Relaxed structures: amorphous SiO2/HfO2 with an oxide layer of 50% P and 50% Sc

Each slab has the added oxide between SiO2 below and HfO2 above. Learned potentials melted, quenched and relaxed it. DFT then relaxed only its middle, for up to 12 steps.

A slab (Hf24O112P4Sc4Si24), relaxed in r2SCAN:
168
Lattice="10.5 0 0 0 10.5 0 0 0 30" pbc="T T F"
O 4.412 6.795 5.463
O 7.144 5.593 5.564
O 6.762 8.245 5.602
O 9.366 8.758 5.611
O 7.743 0.365 5.797
O 1.712 7.989 5.793
O 9.973 4.476 6.045
O 1.966 5.513 5.999
Si 6.051 6.814 5.978
Si 2.872 6.86 6.184
Si 7.913 9.271 6.192
O 7.751 3.126 6.342
Si 8.308 4.665 6.368
Si 0.274 8.526 6.431
O 5.55 1.588 6.473
Si 7.18 1.645 6.672
Si 0.908 4.649 6.905
O 0.64 10.018 6.922
O 3.124 0.401 7.023
O 1.903 3.441 7.428
Si 4.538 0.977 7.591
O 5.881 6.712 7.59
O 10.245 7.582 7.631
O 8.402 5.485 7.765
O 3.268 7.054 7.761
O 7.734 9.245 7.84
Si 1.796 0.036 7.893
O 4.245 4.676 7.966
O 7.498 1.3 8.25
O 0.429 5.288 8.337
Si 4.544 6.226 8.348
Si 3.195 3.532 8.44
Si 9.655 6.299 8.416
O 5.365 10.351 8.441
O 4.045 2.17 8.548
O 1.057 1.199 8.788
Si 6.973 10.341 8.799
O 2.264 9.379 8.939
O 2.431 3.381 9.894
O 4.745 6.34 9.919
O 9.31 6.593 9.949
Si 1.616 1.965 10.134
O 7.127 10.294 10.351
Si 2.629 9.691 10.522
O 2.61 0.802 10.75
O 4.082 9.172 11.04
O 0.388 2.304 11.129
O 7.026 6.252 11.229
Si 5.437 5.88 11.327
Si 8.513 6.881 11.322
O 8.55 8.493 11.475
O 1.593 9.018 11.607
O 5.117 4.369 11.713
Si 7.572 9.718 11.766
Si 4.815 8.554 12.345
O 4.769 6.967 12.36
O 6.284 9.148 12.525
O 8.155 0.467 12.595
O 9.271 6.384 12.643
Si 0.68 2.82 12.666
O 2.246 2.662 12.878
Sc 4.099 3.163 12.94
O 0.247 4.339 12.941
Si 1.237 9.264 13.161
O 10.257 9.792 13.354
O 4.465 1.12 13.625
O 10.199 1.914 13.619
Si 9.332 0.567 13.693
Si 9.768 5.322 13.748
O 2.169 0.02 13.767
O 4.132 9.087 13.768
O 3.531 4.746 14.061
O 1.473 8.013 14.128
P 3.655 0.004 14.172
O 8.523 4.519 14.374
O 5.53 3.543 14.81
O 5.634 6.061 14.829
P 4.664 4.837 15.044
O 0.032 6.066 14.976
O 8.716 0.414 15.181
Si 0.699 7.447 15.461
Sc 7.496 3.601 15.621
O 3.618 0.019 15.749
O 10.031 8.48 15.961
O 4.218 5.051 16.495
O 9.025 2.63 16.712
O 1.696 7.438 16.732
O 0.559 1.143 16.828
Hf 5.632 6.641 16.755
O 4.662 8.503 16.797
Hf 9.569 10.146 16.78
O 0.832 3.751 17.026
P 4.438 9.995 17.033
O 6.858 4.768 17.078
O 5.655 0.363 17.21
P 10.45 2.564 17.212
O 7.193 7.554 17.497
O 3.399 10.161 18.191
O 8.425 10.248 18.392
O 0.477 9.541 18.643
Hf 1.476 7.533 18.698
O 10.486 2.308 18.79
O 0.091 6.095 18.752
O 5.306 6.139 18.81
O 2.564 2.539 18.904
O 5.345 2.522 18.875
O 2.631 5.887 18.854
Hf 6.514 4.233 18.982
Hf 1.649 0.803 19.086
Sc 1.453 4.301 19.092
Hf 6.738 0.9 19.202
O 7.826 2.772 19.3
O 5.938 9.455 19.333
Hf 6.791 7.583 19.403
O 7.744 5.64 19.815
O 3.017 8.025 20.047
Hf 9.527 9.666 20.277
Hf 4.003 2.577 20.405
Hf 3.951 6.01 20.397
Hf 9.56 6.166 20.43
O 8.403 8.014 20.429
Sc 9.353 2.381 20.506
Hf 4.273 9.53 20.451
O 2.977 0.641 20.563
O 8.201 0.649 20.683
O 2.868 4.279 20.719
O 0.342 0.771 20.771
O 5.401 4.337 20.799
O 10.489 4.298 20.767
O 0.351 7.821 20.789
O 5.479 0.901 20.871
O 5.376 7.657 20.963
O 4.316 2.55 22.538
O 9.57 2.548 22.513
O 4.315 6.049 22.536
O 9.568 6.047 22.513
O 4.315 9.548 22.537
O 9.568 9.548 22.513
O 1.598 2.542 22.723
O 6.843 2.551 22.721
O 1.597 6.043 22.72
O 6.842 6.048 22.722
O 1.597 9.544 22.723
O 6.84 9.549 22.724
Hf 0.483 0.793 23.001
Hf 5.727 0.8 23.018
Hf 0.483 4.293 22.998
Hf 5.727 4.299 23.019
Hf 0.482 7.794 22.999
Hf 5.727 7.798 23.019
Hf 3.063 2.542 24.12
Hf 8.32 2.548 24.101
Hf 3.062 6.043 24.118
Hf 8.32 6.047 24.101
Hf 3.063 9.543 24.12
Hf 8.319 9.547 24.101
O 1.914 0.792 24.541
O 4.358 0.797 24.493
O 7.172 0.801 24.536
O 9.61 0.798 24.469
O 1.915 4.293 24.536
O 4.358 4.296 24.495
O 7.173 4.3 24.537
O 9.613 4.295 24.469
O 1.915 7.792 24.537
O 4.358 7.794 24.494
O 7.173 7.798 24.535
O 9.612 7.798 24.468

A slab (Hf24O112P4Sc4Si24), relaxed in r2SCAN:
168
Lattice="10.5 0 0 0 10.5 0 0 0 29" pbc="T T F"
O 4.008 6.889 5.001
O 0.987 2.714 5.139
O 1.86 5.415 5.127
O 1.375 8.033 5.185
O 0.278 0.039 5.332
O 5.607 4.732 5.371
O 6.736 7.254 5.386
O 9.162 8.438 5.539
Si 2.464 6.873 5.598
O 5.872 1.86 5.722
Si 5.41 6.345 5.695
Si 0.933 4.253 5.761
Si 0.179 8.973 5.838
O 9.908 4.815 5.866
Si 1.073 1.298 5.991
O 6.916 9.828 5.984
O 2.594 0.757 6.212
Si 6.163 3.413 6.189
O 7.766 3.491 6.207
Si 7.649 8.38 6.177
Si 6.219 0.589 6.719
Si 8.824 4.387 7.007
O 2.664 7.051 7.218
O 1.383 4.031 7.29
O 5.21 6.527 7.294
O 4.829 0.07 7.415
O 0.377 8.959 7.436
O 0.527 1.597 7.521
Si 3.307 0.58 7.667
O 5.564 3.476 7.689
O 8.032 5.595 7.687
O 7.292 1.156 7.831
O 7.77 8.082 7.787
Si 3.836 6.4 8.145
O 9.531 3.603 8.247
O 3.392 2.081 8.289
Si 0.557 3.048 8.269
O 3.46 4.846 8.267
Si 4.21 3.451 8.553
O 2.446 10.055 8.629
Si 8.028 6.812 8.72
Si 0.728 9.664 8.827
O 9.734 0.019 9.122
Si 8.141 0.554 9.191
O 4.082 7.123 9.546
O 6.755 6.595 9.645
O 9.332 6.957 9.605
O 0.972 3.177 9.82
O 4.977 3.456 10.043
O 0.858 8.553 9.975
O 7.215 9.918 9.951
O 1.098 5.825 10.106
O 8.001 1.784 10.22
Si 5.427 6.958 10.419
Si 0.192 7.15 10.475
Si 1.336 4.408 10.877
O 7.133 3.978 11.196
O 2.842 4.108 11.272
P 5.587 4.15 11.286
O 5.635 8.249 11.288
O 5.237 5.647 11.35
Si 6.732 9.406 11.41
Si 7.949 2.563 11.62
O 10.48 7.194 12.038
O 8.074 8.773 12.127
O 9.42 2.579 12.176
O 5.881 10.435 12.304
O 0.653 4.496 12.393
O 5.083 3.607 12.567
O 7.059 2.028 12.867
Sc 3.129 3.503 13.112
Si 5.877 1.102 13.424
Sc 0.822 6.295 13.592
Sc 10.41 3.071 13.725
Si 8.424 8.473 13.666
O 1.733 2.065 13.813
O 2.155 7.763 13.819
O 4.44 1.661 13.897
O 9.318 7.323 14.318
O 2.571 4.862 14.385
O 8.741 9.955 14.447
O 6.922 8.521 14.46
O 8.81 4.198 14.672
O 6.42 0.48 14.859
O 3.324 9.66 14.962
P 2.443 8.42 15.149
Hf 2.855 1.215 15.187
P 7.357 9.828 15.227
O 0.559 5.777 15.602
O 10.24 2.659 15.839
O 1.165 8.732 15.919
P 8.959 3.502 16.035
O 3.213 7.305 16.015
Hf 9.312 6.621 16.294
O 2.752 2.917 16.378
Hf 2.179 4.873 16.389
O 7.752 2.657 16.467
O 7.42 6.562 16.585
O 1.839 0.552 16.689
O 7.489 9.694 16.679
O 9.154 4.609 17.123
Si 3.584 7.337 17.669
O 10.007 7.871 17.706
O 5.116 7.787 17.817
O 5.169 0.983 17.891
O 0.973 4.168 17.945
O 3.397 5.702 17.934
Hf 1.013 9.563 17.921
O 10.322 0.843 17.975
Hf 1.501 2.146 18.059
O 5.856 4.298 18.112
Hf 6.698 2.381 18.246
Hf 6.615 6.334 18.393
O 2.49 8.258 18.352
Sc 6.248 9.582 18.411
O 7.518 0.591 18.969
O 2.226 0.38 19.093
O 7.452 8.128 19.111
O 3.07 2.828 19.186
O 8.377 2.926 19.261
Hf 9.866 4.402 19.332
O 8.346 5.8 19.268
Hf 4.388 4.347 19.537
Hf 4.055 0.932 19.625
Hf 9.299 1.041 19.623
Hf 9.319 7.656 19.636
O 10.321 9.534 19.842
O 0.289 2.577 19.961
O 5.478 2.607 20.033
O 5.392 6.011 20.043
O 0.198 6.135 20.046
O 5.207 9.83 20.045
O 4.202 0.873 21.703
O 9.452 0.877 21.692
O 4.202 4.372 21.703
O 9.456 4.378 21.689
O 4.198 7.88 21.703
O 9.452 7.887 21.689
O 1.484 0.878 21.894
O 6.73 0.875 21.897
O 1.484 4.375 21.891
O 6.73 4.378 21.889
O 1.481 7.879 21.896
O 6.728 7.878 21.89
Hf 0.369 2.625 22.174
Hf 5.616 2.626 22.183
Hf 0.371 6.127 22.172
Hf 5.615 6.127 22.184
Hf 0.367 9.629 22.177
Hf 5.613 9.626 22.186
Hf 2.953 0.874 23.289
Hf 8.207 0.875 23.279
Hf 2.952 4.372 23.287
Hf 8.206 4.378 23.274
Hf 2.951 7.876 23.29
Hf 8.205 7.878 23.275
O 9.5 2.628 23.645
O 9.503 6.13 23.642
O 1.805 2.627 23.71
O 4.25 2.622 23.659
O 7.06 2.63 23.705
O 1.808 6.124 23.705
O 4.25 6.125 23.659
O 7.061 6.128 23.703
O 1.806 9.627 23.71
O 4.249 9.625 23.665
O 7.059 9.624 23.708
O 9.501 9.629 23.652

A slab (Hf24O112P4Sc4Si24), relaxed in r2SCAN:
168
Lattice="10.5 0 0 0 10.5 0 0 0 30" pbc="T T F"
O 7.545 0.778 5.464
O 10.329 0.141 5.58
O 1.851 8.677 5.692
O 4.796 1.503 5.808
O 2.401 5.958 5.91
O 2.276 0.732 5.958
O 6.737 3.185 5.976
Si 8.825 0.057 6.192
Si 6.364 1.635 6.221
O 4.416 7.71 6.193
O 8.548 8.969 6.187
Si 2.773 7.508 6.345
Si 1.202 10.078 6.285
O 6.147 5.694 6.388
O 2.776 3.269 6.468
Si 3.366 1.736 6.575
O 0.393 4.509 6.924
Si 2.027 4.667 6.878
Si 6.69 4.343 7.088
O 9.346 6.672 7.128
Si 5.548 6.995 7.149
Si 8.456 7.984 7.453
O 8.212 4.478 7.631
O 8.913 0.657 7.724
Si 9.656 5.201 7.739
O 6.854 7.806 7.661
O 6.475 1.238 7.803
O 2.497 7.604 7.945
O 0.888 9.844 7.876
O 3.584 1.217 8.09
O 5.593 3.934 8.23
O 2.55 5.073 8.366
O 4.798 6.534 8.509
Si 7.773 1.135 8.787
O 9.142 8.653 8.758
Si 3.217 6.475 8.855
Si 0.05 9.358 9.178
O 10.115 5.268 9.287
O 8.469 2.425 9.451
Si 3.789 0.97 9.66
Si 5.411 3.637 9.846
O 7.388 0.102 9.946
O 0.586 7.927 9.93
O 4.795 2.16 10.107
O 4.473 10.042 10.112
O 10.466 0.097 10.191
O 2.376 1.008 10.427
Si 10.302 6.522 10.352
O 2.98 6.791 10.415
O 6.78 3.788 10.67
O 4.494 4.685 10.671
Si 8.181 3.048 10.937
O 8.942 7.02 11.082
Si 1.02 0.758 11.285
Si 7.55 0.274 11.547
O 0.765 5.814 11.512
O 9.176 4.1 11.559
Si 4.792 9.735 11.687
Si 2.265 6.428 11.805
O 8.101 1.734 11.918
O 0.628 2.158 11.925
O 5.36 8.174 11.863
O 8.422 9.531 12.055
O 6.061 0.176 12.174
Si 4.494 4.68 12.326
Si 8.749 7.995 12.365
O 1.004 10.117 12.428
O 2.966 5.222 12.623
Sc 0.132 3.816 12.741
O 2.145 7.734 12.717
O 3.685 10.249 12.677
O 4.896 3.3 12.935
O 5.452 5.937 12.909
P 5.881 7.394 13.129
O 7.439 7.362 13.118
O 10.093 8.007 13.26
Si 1.044 8.779 13.276
Sc 4.471 1.405 13.566
O 9.59 3.763 14.436
O 5.436 8.041 14.392
O 2.893 2.18 14.516
O 1.415 9.129 14.811
O 5.267 0.603 15.11
O 7.447 2.594 15.212
O 9.72 1.429 15.323
P 8.932 2.758 15.407
O 3.301 4.261 15.845
O 2.837 7.293 15.823
P 2.921 2.772 15.923
P 2.141 8.609 16.096
Sc 5.343 9.368 16.059
O 1.55 2.577 16.545
O 3.151 9.704 16.479
Sc 6.099 1.88 16.694
O 3.919 2.036 16.851
O 9.265 3.148 16.921
O 6.816 10.477 16.902
O 5.299 6.602 17.107
O 1.069 8.419 17.143
Hf 0.021 1.493 17.246
Hf 3.378 5.795 17.24
O 6.866 3.499 17.715
O 9.399 10.391 17.699
O 1.586 5.218 17.932
O 4.985 9.227 18.133
Hf 6.299 5.388 18.288
O 1.436 0.354 18.408
O 4.476 4.438 18.355
Hf 3.598 0.241 18.527
O 8.326 5.507 18.514
Hf 10.473 9.067 18.748
O 5.295 1.376 18.787
Hf 7.427 10.243 18.781
O 8.526 8.438 18.988
O 10.412 2.438 19.104
Hf 8.464 3.395 19.122
O 3.233 6.86 19.172
O 7.943 1.528 19.31
O 0.111 7.245 19.703
Hf 4.662 3.068 19.798
Hf 1.52 5.702 19.755
O 6.437 6.767 19.832
Hf 4.841 8.091 19.804
O 3.025 1.742 19.877
Hf 8.638 6.698 20.061
O 6.556 4.041 20.199
O 3.329 9.573 20.169
Hf 1.107 1.386 20.25
O 9.983 4.779 20.318
O 6.387 9.495 20.332
O 2.972 4.336 20.39
O 10.35 10.216 20.36
O 1.34 2.959 21.93
O 4.841 2.958 21.927
O 8.344 2.96 21.925
O 1.333 8.21 21.922
O 4.842 8.208 21.922
O 8.352 8.21 21.922
O 1.34 0.237 22.117
O 4.842 0.234 22.118
O 8.343 0.237 22.114
O 1.339 5.484 22.119
O 4.84 5.483 22.119
O 8.341 5.486 22.114
Hf 3.088 4.369 22.412
Hf 6.591 4.37 22.409
Hf 10.089 4.367 22.41
Hf 3.089 9.623 22.406
Hf 6.594 9.621 22.404
Hf 10.091 9.618 22.408
Hf 1.34 1.703 23.512
Hf 4.842 1.705 23.509
Hf 8.343 1.704 23.508
Hf 1.338 6.957 23.507
Hf 4.841 6.956 23.506
Hf 8.343 6.956 23.505
O 3.091 0.557 23.933
O 6.592 0.556 23.932
O 10.091 0.553 23.935
O 3.091 2.998 23.885
O 6.593 2.998 23.88
O 10.087 2.996 23.884
O 3.089 5.809 23.934
O 6.591 5.808 23.933
O 10.088 5.804 23.934
O 3.087 8.249 23.874
O 6.594 8.248 23.874
O 10.092 8.247 23.885

A slab (Hf24O112P4Sc4Si24), relaxed in r2SCAN:
168
Lattice="10.5 0 0 0 10.5 0 0 0 30" pbc="T T F"
O 3.939 5.173 5.519
O 6.318 6.711 5.496
O 1.421 1.264 5.75
O 8.316 8.392 5.674
O 9.181 1.003 5.816
O 1.202 4.577 5.814
O 3.978 0.631 5.95
O 8.992 4.563 6.012
O 10.44 6.802 6.022
O 5.67 9.144 5.982
O 0.269 9.429 5.95
O 6.534 1.057 6.175
Si 5.37 5.598 6.187
Si 0.126 0.5 6.333
O 6.305 4.277 6.344
Si 6.825 8.054 6.257
Si 2.709 4.539 6.406
Si 9.786 8.22 6.38
Si 10.389 5.257 6.495
Si 5.329 0.082 6.625
Si 2.78 1.459 6.619
O 3.137 3.019 6.704
Si 7.97 1.132 6.897
Si 7.769 4.099 7.002
O 8.038 2.604 7.532
O 4.993 6.322 7.588
O 2.613 5.385 7.791
O 0.086 0.824 7.945
O 7.034 8.044 7.886
O 9.595 8.329 7.996
O 8.042 10.459 8.009
O 2.591 0.856 8.12
O 10.423 5.112 8.129
O 5.168 0.045 8.248
O 7.86 4.992 8.352
Si 3.793 6.082 8.631
Si 8.206 8.943 8.575
Si 1.27 0.757 9.047
Si 9.235 4.966 9.221
O 3.543 7.372 9.576
O 4.367 4.927 9.653
Si 5.028 0.362 9.829
O 1.141 2.182 9.809
O 9.14 3.548 10.071
O 8.246 8.749 10.126
O 1.185 10.024 10.062
O 4.259 1.716 10.329
O 8.96 6.119 10.336
O 4.048 9.733 10.381
O 6.507 0.383 10.509
O 1.043 4.825 10.719
Si 3.931 8.237 10.947
Si 1.061 3.258 10.988
Si 4.866 5.083 11.195
O 6.367 5.721 11.183
Si 7.903 5.935 11.584
Si 8.898 8.648 11.576
Si 1.236 9.445 11.588
Si 8.882 3.212 11.662
O 2.44 8.306 11.714
O 10.487 8.361 11.686
Si 3.963 2.399 11.766
O 2.402 2.953 11.895
O 4.999 3.618 11.894
O 3.71 5.909 11.945
O 5.167 8.055 11.938
Si 7.245 0.529 11.963
O 7.816 2.059 12.014
Sc 1.778 6.219 11.98
O 10.411 2.776 12.093
O 8.589 10.111 12.149
O 8.083 7.423 12.309
O 8.412 4.602 12.363
O 1.256 0.07 12.689
O 3.841 1.488 13.091
O 6.242 10.492 13.097
Sc 1.779 1.755 13.619
O 1.222 5.774 13.719
Hf 6.172 8.253 13.707
O 6.797 6.345 14.314
Sc 5.138 1.044 14.667
O 1.016 3.064 14.775
O 7.716 8.96 14.842
O 9.164 5.518 14.905
O 4.894 8.67 15.03
Hf 0.527 4.887 15.248
P 7.701 5.707 15.398
O 4.864 2.69 15.645
O 6.795 0.607 15.806
O 7.199 4.316 15.792
O 3.793 0.39 16.001
P 7.503 9.796 16.109
O 7.763 6.591 16.633
O 1.516 5.884 16.691
O 8.818 10.008 16.827
O 2.607 8.129 16.984
Hf 4.381 9.175 16.98
O 6.557 9.027 17.117
Hf 4.221 2.029 17.335
O 2.202 2.483 17.545
P 1.716 7.074 17.647
Hf 7.361 3.796 17.793
O 9.319 3.806 18.002
O 0.354 7.647 18.058
O 5.97 2.506 18.344
Sc 6.862 7.204 18.312
O 4.537 0.202 18.395
O 6.257 5.3 18.524
O 4.844 7.825 18.543
O 0.149 0.273 18.688
O 3.759 3.661 18.911
Hf 8.926 9.857 18.871
P 2.306 3.065 18.987
O 2.303 6.582 18.994
O 8.549 7.888 19.181
O 1.216 4.024 19.364
O 7.405 0.288 19.576
O 2.351 1.848 19.959
O 7.604 3.776 19.97
Hf 9.686 3.832 19.979
Hf 0.14 7.549 20.134
Hf 5.583 0.487 20.161
Hf 5.568 4.072 20.182
Hf 3.713 7.605 20.18
O 1.947 8.84 20.253
Hf 1.076 0.335 20.358
O 10.074 2.05 20.737
O 4.555 5.8 20.734
O 9.938 5.77 20.68
O 9.936 9.353 20.732
O 4.933 2.245 20.797
O 4.666 9.291 20.775
O 0.711 0.48 22.393
O 5.962 0.48 22.395
O 0.712 3.989 22.391
O 5.962 3.985 22.395
O 0.713 7.487 22.392
O 5.962 7.486 22.395
O 3.434 0.49 22.588
O 8.684 0.491 22.588
O 3.435 3.989 22.589
O 8.683 3.989 22.587
O 3.434 7.488 22.588
O 8.686 7.488 22.588
Hf 4.549 2.24 22.881
Hf 9.797 2.241 22.878
Hf 4.55 5.74 22.878
Hf 9.8 5.739 22.876
Hf 4.55 9.239 22.878
Hf 9.8 9.239 22.876
Hf 1.964 0.486 23.977
Hf 7.214 0.487 23.979
Hf 1.963 3.988 23.977
Hf 7.215 3.988 23.979
Hf 1.964 7.488 23.977
Hf 7.216 7.487 23.978
O 0.671 2.24 24.347
O 0.67 5.74 24.349
O 0.67 9.239 24.349
O 3.112 2.238 24.405
O 5.921 2.238 24.352
O 8.362 2.24 24.405
O 3.112 5.738 24.402
O 5.921 5.742 24.351
O 8.363 5.737 24.403
O 3.111 9.238 24.401
O 5.922 9.24 24.351
O 8.363 9.238 24.401

A slab (Hf24O112P4Sc4Si24), relaxed in r2SCAN:
168
Lattice="10.5 0 0 0 10.5 0 0 0 30" pbc="T T F"
O 1.486 5.811 5.35
O 1.448 0.438 5.644
O 2.027 2.975 5.606
O 0.643 8.482 5.707
O 9.312 0.175 6.025
O 3.98 1.221 6.022
O 10.128 4.132 6.103
Si 1.259 4.335 6.064
O 6.756 0.891 6.187
Si 2.407 1.551 6.34
Si 1.515 7.2 6.26
O 5.111 9.277 6.268
Si 0.287 9.986 6.266
O 3.102 7.544 6.473
Si 5.26 0.381 6.592
Si 8.188 0.898 6.999
Si 4.492 8.036 7.151
O 8.543 2.497 7.326
O 7.865 5.227 7.28
O 5.612 6.841 7.347
Si 9.067 4.085 7.359
O 1.867 4.511 7.567
O 0.76 6.857 7.666
O 0.387 9.993 7.889
O 2.063 1.444 7.97
Si 6.961 6.324 8.145
O 5.217 0.581 8.193
O 8.077 10.421 8.344
Si 0.943 5.465 8.487
O 10.018 4.666 8.61
O 7.754 7.709 8.578
O 4.125 8.691 8.608
Si 0.948 0.635 8.891
Si 7.719 9.144 9.339
Si 4.861 9.972 9.301
O 10.432 1.833 9.436
O 6.521 5.393 9.442
O 1.949 5.906 9.661
O 6.244 9.415 9.933
O 8.262 3.442 10.078
O 1.37 10.303 10.214
O 4.151 0.402 10.398
Si 9.517 2.528 10.606
O 8.632 8.726 10.631
Si 7.332 4.67 10.675
O 0.008 6.958 10.865
Si 1.578 6.659 11.038
O 3.099 2.845 11.162
O 8.147 5.958 11.253
Si 9.021 7.303 11.362
O 2.304 8.097 11.38
O 8.985 1.254 11.472
Si 3.722 1.371 11.626
Si 1.769 9.649 11.649
O 10.259 3.521 11.684
O 6.479 3.953 11.865
O 1.877 5.431 12.042
Si 2.736 4.041 12.267
O 2.718 0.278 12.354
O 4.931 1.826 12.599
O 0.566 9.43 12.721
O 9.109 7.631 12.947
O 3.998 4.672 13.012
Si 8.74 1.234 13.076
Si 6.091 2.887 13.079
O 1.792 3.149 13.242
Si 0.197 3.417 13.274
O 7.341 1.905 13.393
Si 9.771 8.941 13.559
O 8.808 10.226 13.645
O 9.919 2.087 13.819
O 6.425 8.219 13.94
O 0.013 4.653 14.3
O 5.81 3.591 14.506
Sc 4.596 5.054 14.779
O 1.747 0.859 15.027
O 10.204 8.581 15.121
P 6.345 7.984 15.375
O 2.208 3.32 15.821
O 5.622 6.632 15.77
Sc 1.126 4.985 15.882
O 3.045 5.904 16.002
Sc 0.265 10.383 16.02
P 2.273 1.84 16.052
O 8.99 0.688 16.224
O 7.639 8.113 16.223
O 5.327 8.967 16.152
O 3.76 1.582 16.355
O 8.7 5.493 16.531
O 6.531 1.018 16.718
O 8.093 2.943 16.679
Hf 9.482 7.548 16.919
Sc 3.998 7.365 17.017
P 7.949 1.389 17.053
Hf 4.652 0.063 17.202
O 1.373 1.46 17.302
O 10.386 3.815 17.334
P 8.91 4.187 17.278
O 3.077 9.212 17.277
O 0.6 6.365 17.414
O 0.209 9.118 17.579
O 8.306 1.065 18.547
O 8.246 4.278 18.657
O 5.399 7.554 18.701
O 8.491 7.691 18.753
O 2.916 7.225 18.855
O 5.701 10.451 18.913
O 3.162 0.574 18.97
Hf 1.813 9.211 18.974
O 2.462 3.949 19.066
Hf 1.47 5.816 19.227
Hf 1.557 2.05 19.324
Hf 6.729 8.808 19.327
O 0.573 0.213 19.785
O 0.667 7.755 19.923
O 10.297 2.578 20.131
O 10.33 5.414 20.273
Hf 9.202 0.755 20.391
O 5.104 2.261 20.432
O 5.133 5.488 20.438
Hf 8.84 4.017 20.531
Hf 4.229 7.255 20.495
Hf 9.356 7.28 20.542
Hf 4.4 0.39 20.568
Hf 4.016 3.893 20.559
O 2.908 9.205 20.826
O 8.3 9.294 20.794
O 5.531 8.942 20.913
O 2.614 2.162 21.032
O 7.956 2.223 21.042
O 2.646 5.778 21.005
O 7.969 5.811 21.045
O 3.922 0.469 22.642
O 9.169 0.478 22.63
O 3.926 3.971 22.64
O 9.171 3.976 22.634
O 3.926 7.463 22.645
O 9.173 7.473 22.634
O 1.395 0.464 22.826
O 6.641 0.479 22.834
O 1.395 3.963 22.828
O 6.644 3.981 22.839
O 1.399 7.463 22.833
O 6.644 7.475 22.837
Hf 2.512 2.216 23.119
Hf 7.757 2.228 23.119
Hf 2.514 5.712 23.123
Hf 7.759 5.727 23.123
Hf 2.512 9.215 23.124
Hf 7.756 9.228 23.117
Hf 5.173 0.474 24.227
Hf 10.422 0.466 24.214
Hf 5.173 3.974 24.229
Hf 10.423 3.964 24.217
Hf 5.175 7.471 24.232
Hf 10.424 7.464 24.218
O 1.071 2.212 24.641
O 3.879 2.223 24.596
O 6.322 2.225 24.649
O 9.129 2.224 24.59
O 1.068 5.711 24.642
O 3.876 5.715 24.605
O 9.127 5.722 24.596
O 1.067 9.214 24.641
O 3.876 9.221 24.603
O 6.319 9.225 24.646
O 9.126 9.227 24.588
O 6.321 5.727 24.655
